Relaxed structures from a DFT study of CH3C(CH)OH adsorbed on Ru(10-15)

They can include metastable forms and reference structures, such as a clean host or a free molecule. Learned potentials proposed many of the starting structures, and made any amorphous part.

A slab (C3H5ORu80), relaxed in rev-vdW-DF2 with the first 40 atoms held:
89
Lattice="12.5651 0 0 -1.1695 10.7792 0 0 0 25" pbc="T T F"
Ru 6.883 0.747 6
Ru 6.591 3.442 6
Ru 6.299 6.136 6
Ru 6.006 8.831 6
Ru 0.308 0.034 6.134
Ru 0.016 2.728 6.134
Ru -0.276 5.423 6.134
Ru -0.569 8.118 6.134
Ru 4.544 1.856 6.803
Ru 4.252 4.551 6.803
Ru 3.96 7.246 6.803
Ru 3.667 9.941 6.803
Ru 10.535 1.143 6.937
Ru 10.242 3.838 6.937
Ru 9.95 6.533 6.937
Ru 9.657 9.227 6.937
Ru 2.498 0.271 7.607
Ru 2.205 2.966 7.607
Ru 1.913 5.661 7.607
Ru 1.621 8.355 7.607
Ru 8.196 2.252 7.741
Ru 7.903 4.947 7.741
Ru 7.611 7.642 7.741
Ru 7.318 10.337 7.741
Ru 0.159 1.381 8.411
Ru -0.134 4.075 8.411
Ru -0.426 6.77 8.411
Ru -0.718 9.465 8.411
Ru 6.149 0.667 8.544
Ru 5.857 3.362 8.544
Ru 5.564 6.057 8.544
Ru 5.272 8.752 8.544
Ru 10.385 2.49 9.214
Ru 10.092 5.185 9.214
Ru 9.8 7.88 9.214
Ru 9.508 10.574 9.214
Ru 3.81 1.777 9.348
Ru 3.518 4.471 9.348
Ru 3.225 7.166 9.348
Ru 2.933 9.861 9.348
Ru 8.35 0.904 10.006
Ru 8.065 3.604 10.018
Ru 7.76 6.295 10.008
Ru 7.474 8.989 10.008
Ru 1.764 0.189 10.111
Ru 1.475 2.885 10.113
Ru 1.176 5.581 10.107
Ru 0.892 8.275 10.113
Ru 5.998 2.004 10.798
Ru 5.705 4.716 10.79
Ru 5.42 7.397 10.795
Ru 5.119 10.101 10.791
Ru 11.973 1.297 10.933
Ru 11.675 3.994 10.934
Ru 11.384 6.69 10.934
Ru 11.092 9.383 10.935
Ru 3.916 0.428 11.643
Ru 3.635 3.129 11.615
Ru 3.324 5.827 11.636
Ru 9.633 2.404 11.736
Ru 9.342 5.111 11.736
Ru 9.043 7.794 11.741
Ru 3.055 8.514 11.655
Ru 8.752 10.491 11.747
Ru 1.587 1.536 12.319
Ru 1.286 4.228 12.317
Ru 0.987 6.928 12.324
Ru 0.7 9.616 12.325
Ru 7.574 0.784 12.453
Ru 7.28 3.507 12.476
Ru 6.953 6.215 12.474
Ru 6.678 8.903 12.465
Ru 11.885 2.652 13.078
Ru 11.596 5.346 13.079
Ru 11.302 8.044 13.081
Ru 11.014 10.741 13.081
Ru 4.74 7.335 13.23
Ru 4.456 10.018 13.226
Ru 5.325 1.901 13.287
Ru 4.993 4.695 13.273
H 8.359 2.658 14.709
O 7.618 3.305 14.67
C 5.229 3.408 14.816
C 6.394 2.661 15.098
H 4.352 3.271 15.47
H 7.331 0.982 16.087
C 6.608 1.786 16.299
H 5.663 1.317 16.601
H 6.992 2.385 17.145

A slab (C3H5ORu80), relaxed in rev-vdW-DF2 with the first 40 atoms held:
89
Lattice="12.5651 0 0 -1.1695 10.7792 0 0 0 25" pbc="T T F"
Ru 6.883 0.747 6
Ru 6.591 3.442 6
Ru 6.299 6.136 6
Ru 6.006 8.831 6
Ru 0.308 0.034 6.134
Ru 0.016 2.728 6.134
Ru -0.276 5.423 6.134
Ru -0.569 8.118 6.134
Ru 4.544 1.856 6.803
Ru 4.252 4.551 6.803
Ru 3.96 7.246 6.803
Ru 3.667 9.941 6.803
Ru 10.535 1.143 6.937
Ru 10.242 3.838 6.937
Ru 9.95 6.533 6.937
Ru 9.657 9.227 6.937
Ru 2.498 0.271 7.607
Ru 2.205 2.966 7.607
Ru 1.913 5.661 7.607
Ru 1.621 8.355 7.607
Ru 8.196 2.252 7.741
Ru 7.903 4.947 7.741
Ru 7.611 7.642 7.741
Ru 7.318 10.337 7.741
Ru 0.159 1.381 8.411
Ru -0.134 4.075 8.411
Ru -0.426 6.77 8.411
Ru -0.718 9.465 8.411
Ru 6.149 0.667 8.544
Ru 5.857 3.362 8.544
Ru 5.564 6.057 8.544
Ru 5.272 8.752 8.544
Ru 10.385 2.49 9.214
Ru 10.092 5.185 9.214
Ru 9.8 7.88 9.214
Ru 9.508 10.574 9.214
Ru 3.81 1.777 9.348
Ru 3.518 4.471 9.348
Ru 3.225 7.166 9.348
Ru 2.933 9.861 9.348
Ru 8.347 0.909 10.008
Ru 8.057 3.601 10.009
Ru 7.763 6.293 10.008
Ru 7.47 8.99 10.013
Ru 1.765 0.193 10.108
Ru 1.476 2.885 10.111
Ru 1.18 5.579 10.107
Ru 0.89 8.275 10.111
Ru 6.002 2.012 10.791
Ru 5.71 4.715 10.791
Ru 5.414 7.402 10.798
Ru 5.125 10.104 10.798
Ru 11.97 1.301 10.934
Ru 11.674 3.994 10.935
Ru 11.385 6.686 10.93
Ru 11.087 9.383 10.931
Ru 3.925 0.421 11.649
Ru 3.057 8.51 11.634
Ru 9.631 2.409 11.74
Ru 3.633 3.119 11.655
Ru 9.338 5.102 11.742
Ru 3.337 5.82 11.65
Ru 9.038 7.796 11.745
Ru 8.745 10.495 11.744
Ru 1.577 1.534 12.323
Ru 1.285 4.226 12.322
Ru 0.995 6.919 12.316
Ru 0.693 9.621 12.315
Ru 7.547 0.817 12.474
Ru 7.255 3.517 12.467
Ru 6.961 6.216 12.476
Ru 6.713 8.909 12.45
Ru 11.893 2.654 13.08
Ru 11.599 5.353 13.078
Ru 11.299 8.04 13.078
Ru 11.011 10.736 13.076
Ru 5.324 1.935 13.224
Ru 5.029 4.644 13.225
Ru 4.743 7.264 13.289
Ru 4.44 10.093 13.282
H 2.198 8.348 14.316
C 4.608 8.652 14.859
O 2.232 8.584 15.293
H 5.554 8.795 15.402
C 3.485 8.799 15.68
C 3.563 9.192 17.119
H 2.902 10.051 17.307
H 4.587 9.442 17.413
H 3.196 8.361 17.742

A slab (C3H5ORu80), relaxed in rev-vdW-DF2 with the first 40 atoms held:
89
Lattice="12.5651 0 0 -1.1695 10.7792 0 0 0 25" pbc="T T F"
Ru 6.883 0.747 6
Ru 6.591 3.442 6
Ru 6.299 6.136 6
Ru 6.006 8.831 6
Ru 0.308 0.034 6.134
Ru 0.016 2.728 6.134
Ru -0.276 5.423 6.134
Ru -0.569 8.118 6.134
Ru 4.544 1.856 6.803
Ru 4.252 4.551 6.803
Ru 3.96 7.246 6.803
Ru 3.667 9.941 6.803
Ru 10.535 1.143 6.937
Ru 10.242 3.838 6.937
Ru 9.95 6.533 6.937
Ru 9.657 9.227 6.937
Ru 2.498 0.271 7.607
Ru 2.205 2.966 7.607
Ru 1.913 5.661 7.607
Ru 1.621 8.355 7.607
Ru 8.196 2.252 7.741
Ru 7.903 4.947 7.741
Ru 7.611 7.642 7.741
Ru 7.318 10.337 7.741
Ru 0.159 1.381 8.411
Ru -0.134 4.075 8.411
Ru -0.426 6.77 8.411
Ru -0.718 9.465 8.411
Ru 6.149 0.667 8.544
Ru 5.857 3.362 8.544
Ru 5.564 6.057 8.544
Ru 5.272 8.752 8.544
Ru 10.385 2.49 9.214
Ru 10.092 5.185 9.214
Ru 9.8 7.88 9.214
Ru 9.508 10.574 9.214
Ru 3.81 1.777 9.348
Ru 3.518 4.471 9.348
Ru 3.225 7.166 9.348
Ru 2.933 9.861 9.348
Ru 8.34 0.9 10.005
Ru 8.057 3.609 10.024
Ru 7.772 6.285 10.023
Ru 7.467 8.99 10.007
Ru 1.77 0.194 10.118
Ru 1.467 2.881 10.109
Ru 1.181 5.58 10.116
Ru 0.885 8.27 10.115
Ru 6 2.017 10.804
Ru 5.706 4.712 10.792
Ru 5.418 7.403 10.803
Ru 5.119 10.099 10.796
Ru 11.377 6.699 10.931
Ru 11.089 9.388 10.935
Ru 11.969 1.308 10.953
Ru 11.678 3.998 10.957
Ru 3.931 0.421 11.637
Ru 3.625 3.115 11.647
Ru 3.338 5.82 11.647
Ru 3.048 8.514 11.641
Ru 9.63 2.382 11.694
Ru 9.042 7.82 11.722
Ru 8.744 10.492 11.736
Ru 9.302 5.093 11.847
Ru 1.565 1.537 12.335
Ru 1.315 4.21 12.324
Ru 0.995 6.917 12.34
Ru 0.696 9.616 12.324
Ru 7.549 0.825 12.473
Ru 7.235 3.49 12.488
Ru 6.94 6.232 12.481
Ru 6.669 8.905 12.471
Ru 11.907 2.677 13.126
Ru 11.644 5.344 13.131
Ru 11.329 8.07 13.087
Ru 11.011 10.713 13.09
Ru 5.305 1.933 13.235
Ru 5.014 4.635 13.228
Ru 4.717 7.336 13.235
Ru 4.443 10.023 13.232
C 9.612 5.338 13.889
H 9.534 2.826 14.113
H 9.261 6.269 14.36
O 10.356 3.085 14.635
C 10.381 4.512 14.753
C 10.758 4.894 16.158
H 10.893 5.979 16.241
H 11.693 4.401 16.458
H 9.966 4.576 16.858

A slab (C3H5ORu80), relaxed in rev-vdW-DF2 with the first 40 atoms held:
89
Lattice="12.5651 0 0 -1.1695 10.7792 0 0 0 25" pbc="T T F"
Ru 6.883 0.747 6
Ru 6.591 3.442 6
Ru 6.299 6.136 6
Ru 6.006 8.831 6
Ru 0.308 0.034 6.134
Ru 0.016 2.728 6.134
Ru -0.276 5.423 6.134
Ru -0.569 8.118 6.134
Ru 4.544 1.856 6.803
Ru 4.252 4.551 6.803
Ru 3.96 7.246 6.803
Ru 3.667 9.941 6.803
Ru 10.535 1.143 6.937
Ru 10.242 3.838 6.937
Ru 9.95 6.533 6.937
Ru 9.657 9.227 6.937
Ru 2.498 0.271 7.607
Ru 2.205 2.966 7.607
Ru 1.913 5.661 7.607
Ru 1.621 8.355 7.607
Ru 8.196 2.252 7.741
Ru 7.903 4.947 7.741
Ru 7.611 7.642 7.741
Ru 7.318 10.337 7.741
Ru 0.159 1.381 8.411
Ru -0.134 4.075 8.411
Ru -0.426 6.77 8.411
Ru -0.718 9.465 8.411
Ru 6.149 0.667 8.544
Ru 5.857 3.362 8.544
Ru 5.564 6.057 8.544
Ru 5.272 8.752 8.544
Ru 10.385 2.49 9.214
Ru 10.092 5.185 9.214
Ru 9.8 7.88 9.214
Ru 9.508 10.574 9.214
Ru 3.81 1.777 9.348
Ru 3.518 4.471 9.348
Ru 3.225 7.166 9.348
Ru 2.933 9.861 9.348
Ru 8.35 0.907 10.01
Ru 8.055 3.599 10.01
Ru 7.762 6.295 10.006
Ru 7.471 8.992 10.011
Ru 1.767 0.192 10.112
Ru 1.472 2.885 10.109
Ru 1.183 5.582 10.112
Ru 0.888 8.277 10.11
Ru 6.002 2.022 10.792
Ru 5.705 4.707 10.792
Ru 5.414 7.412 10.793
Ru 5.124 10.098 10.793
Ru 11.966 1.3 10.935
Ru 11.678 3.993 10.933
Ru 11.381 6.688 10.934
Ru 11.092 9.385 10.934
Ru 3.628 3.12 11.646
Ru 3.349 5.813 11.617
Ru 3.05 8.508 11.65
Ru 3.927 0.423 11.656
Ru 9.63 2.408 11.742
Ru 9.332 5.102 11.744
Ru 9.036 7.797 11.744
Ru 8.752 10.493 11.742
Ru 1.577 1.531 12.323
Ru 1.292 4.231 12.317
Ru 0.993 6.923 12.317
Ru 0.7 9.619 12.324
Ru 6.999 6.218 12.446
Ru 7.549 0.825 12.467
Ru 7.244 3.532 12.484
Ru 6.668 8.901 12.474
Ru 11.891 2.658 13.08
Ru 11.598 5.346 13.08
Ru 11.304 8.043 13.078
Ru 11.014 10.739 13.08
Ru 5.322 1.943 13.229
Ru 4.451 10.024 13.229
Ru 5.028 4.57 13.29
Ru 4.725 7.378 13.275
H 7.177 5.506 14.842
C 4.773 5.917 14.847
H 3.732 5.998 15.212
O 7.031 6.053 15.67
C 5.732 6.326 15.778
C 5.414 7.057 17.041
H 4.357 7.34 17.083
H 6.039 7.959 17.114
H 5.66 6.421 17.906

A slab (C3H5ORu80), relaxed in rev-vdW-DF2 with the first 40 atoms held:
89
Lattice="12.5651 0 0 -1.1695 10.7792 0 0 0 25" pbc="T T F"
Ru 6.883 0.747 6
Ru 6.591 3.442 6
Ru 6.299 6.136 6
Ru 6.006 8.831 6
Ru 0.308 0.034 6.134
Ru 0.016 2.728 6.134
Ru -0.276 5.423 6.134
Ru -0.569 8.118 6.134
Ru 4.544 1.856 6.803
Ru 4.252 4.551 6.803
Ru 3.96 7.246 6.803
Ru 3.667 9.941 6.803
Ru 10.535 1.143 6.937
Ru 10.242 3.838 6.937
Ru 9.95 6.533 6.937
Ru 9.657 9.227 6.937
Ru 2.498 0.271 7.607
Ru 2.205 2.966 7.607
Ru 1.913 5.661 7.607
Ru 1.621 8.355 7.607
Ru 8.196 2.252 7.741
Ru 7.903 4.947 7.741
Ru 7.611 7.642 7.741
Ru 7.318 10.337 7.741
Ru 0.159 1.381 8.411
Ru -0.134 4.075 8.411
Ru -0.426 6.77 8.411
Ru -0.718 9.465 8.411
Ru 6.149 0.667 8.544
Ru 5.857 3.362 8.544
Ru 5.564 6.057 8.544
Ru 5.272 8.752 8.544
Ru 10.385 2.49 9.214
Ru 10.092 5.185 9.214
Ru 9.8 7.88 9.214
Ru 9.508 10.574 9.214
Ru 3.81 1.777 9.348
Ru 3.518 4.471 9.348
Ru 3.225 7.166 9.348
Ru 2.933 9.861 9.348
Ru 8.349 0.91 10.008
Ru 8.06 3.61 10.009
Ru 7.755 6.292 9.983
Ru 7.466 8.989 10.01
Ru 1.769 0.192 10.112
Ru 1.477 2.887 10.111
Ru 1.185 5.582 10.11
Ru 0.888 8.282 10.114
Ru 5.998 2.009 10.797
Ru 5.704 4.708 10.801
Ru 5.409 7.404 10.805
Ru 5.124 10.108 10.792
Ru 11.967 1.292 10.934
Ru 11.681 4 10.947
Ru 11.41 6.679 10.94
Ru 11.09 9.368 10.953
Ru 3.93 0.432 11.638
Ru 3.643 3.12 11.647
Ru 3.341 5.812 11.637
Ru 3.053 8.508 11.648
Ru 9.625 2.418 11.74
Ru 8.749 10.493 11.741
Ru 9.367 5.09 11.811
Ru 9.043 7.835 11.757
Ru 1.58 1.532 12.319
Ru 1.29 4.227 12.331
Ru 1.023 6.929 12.322
Ru 0.727 9.644 12.333
Ru 7.557 0.822 12.472
Ru 7.237 3.48 12.473
Ru 6.947 6.215 12.52
Ru 6.641 8.937 12.472
Ru 11.9 2.622 13.084
Ru 11.68 5.337 13.111
Ru 11.327 8 13.106
Ru 11.027 10.75 13.086
Ru 5.316 1.943 13.236
Ru 5.007 4.625 13.234
Ru 4.704 7.342 13.238
Ru 4.431 10.028 13.23
C 8.934 6.459 13.339
H 7.939 6.179 14.017
C 9.887 7.004 14.341
O 10.612 5.829 14.969
H 8.72 8.674 15.027
C 9.318 7.859 15.457
H 11.23 6.188 15.638
H 8.67 7.249 16.114
H 10.114 8.311 16.07
